Relaxed structures: Al0.5Ga0.5As/Zn0.6875Cd0.3125S on GaAs(110)

Each layer is strained to the substrate's lattice, and an alloy is one quasirandom cell.

A superlattice of the two layers (Al16As32Cd10Ga16S32Zn22), relaxed in r2SCAN:
128
Lattice="7.9917 0 0 0 11.302 0 0 0 31.3444" pbc="T T T"
As 2.007 4.28 1.022
As 5.985 4.269 1.008
Al 7.988 5.651 0.982
Ga 3.998 0.108 1.07
Al 0.002 0.167 1.097
Al 4 5.666 1.068
As 1.979 10.065 1.095
As 6.016 10.067 1.117
As 0 7.169 2.942
As 3.995 1.56 3.04
As 3.994 7.188 2.998
Al 1.992 8.606 3.041
As 0.002 1.567 3.082
Al 1.998 2.967 3.065
Al 5.994 2.962 3.058
Ga 5.996 8.607 3.062
Ga 0.001 0.112 5.049
Ga 3.996 0.107 5.024
As 1.998 4.387 5.05
As 5.995 4.385 5.042
Al 0 5.801 4.995
Ga 3.998 5.8 5.023
As 1.996 9.995 5.054
As 5.997 10 5.066
As 0.004 1.544 7.031
As 3.992 1.538 7.02
Al 1.999 2.963 7.037
Ga 5.992 2.953 7.032
As 0 7.188 7.02
As 3.996 7.191 7.035
Ga 1.999 8.605 7.059
Ga 5.993 8.601 7.06
Al 0.002 0.134 9.025
Ga 3.997 0.129 9.029
As 1.998 4.362 9.046
As 5.995 4.36 9.044
Al 3.998 5.768 9.022
Al 7.991 5.776 9.023
As 5.997 10.024 9.044
As 1.995 10.021 9.054
As 0.002 1.547 11.013
As 3.994 1.542 11.032
Al 5.993 2.95 11.05
As -0.001 7.185 11.029
As 3.995 7.191 11.01
Al 1.997 8.603 11.049
Ga 5.992 8.604 11.033
Al 1.999 2.957 11.052
Ga 0.001 0.142 13.01
Ga 3.994 0.141 13.041
Ga 3.998 5.795 13.014
Al 7.989 5.792 13.045
As 5.995 10.023 13.023
As 1.998 4.375 13.054
As 5.993 4.365 13.058
As 1.997 10.015 13.054
As 0.019 1.508 15.014
Al 2.001 2.924 15.023
Ga 5.99 2.872 15.005
As 4.001 7.141 15.039
Ga 1.996 8.535 15.004
Ga 5.993 8.553 14.968
As 3.976 1.497 15.066
As 7.985 7.138 15.082
Zn 3.986 5.568 16.876
S 5.995 9.959 16.858
Zn 0.021 11.256 16.854
Zn 3.972 11.269 16.945
S 2 4.188 16.958
S 5.987 4.216 16.982
Zn 0.009 5.585 16.956
S 1.991 9.856 16.976
S 7.984 1.409 18.7
Zn 1.983 2.659 18.8
Zn 5.993 2.681 18.799
S 3.882 6.929 18.775
Zn 2.009 8.339 18.805
Cd 6.014 8.297 18.785
S 3.989 1.366 18.867
S 0.127 6.865 18.941
S 2.115 9.807 20.645
Cd 3.984 5.357 20.748
S 5.871 9.902 20.741
S 1.884 3.942 20.759
S 6.112 3.974 20.759
Zn 0.025 5.384 20.776
Cd 0.021 11.246 20.755
Zn 3.974 11.277 20.768
S 3.977 1.347 22.707
Zn 1.989 2.67 22.729
Zn 5.987 2.683 22.732
S 7.991 6.728 22.704
Cd 1.987 8.327 22.703
Cd 6.008 8.331 22.714
S 0.001 1.408 22.814
S 4 6.808 22.802
S 2.009 4.086 24.612
S 5.978 4.117 24.625
Zn 0.022 5.408 24.642
Zn 3.972 5.411 24.643
S 6.001 10.017 24.609
Zn 0.018 11.255 24.637
Zn 3.975 11.266 24.633
S 1.984 9.912 24.693
S 7.989 1.419 26.442
S 3.882 6.913 26.438
S 3.987 1.368 26.535
Zn 1.99 2.668 26.484
Zn 5.99 2.674 26.481
S 0.124 6.838 26.538
Zn 2.008 8.344 26.477
Cd 6.012 8.301 26.487
S 2.118 9.794 28.317
S 1.887 3.942 28.444
S 6.11 3.983 28.421
Zn 0.028 5.369 28.411
Cd 3.98 5.357 28.437
S 5.871 9.896 28.445
Zn 3.974 11.26 28.438
Cd 0.026 11.222 28.477
S 0.002 6.784 30.317
S 3.988 1.367 30.374
Zn 5.97 2.766 30.449
S 0.001 1.443 30.536
Zn 2.02 2.759 30.483
S 3.996 6.867 30.48
Cd 1.98 8.433 30.455
Cd 6.014 8.423 30.499
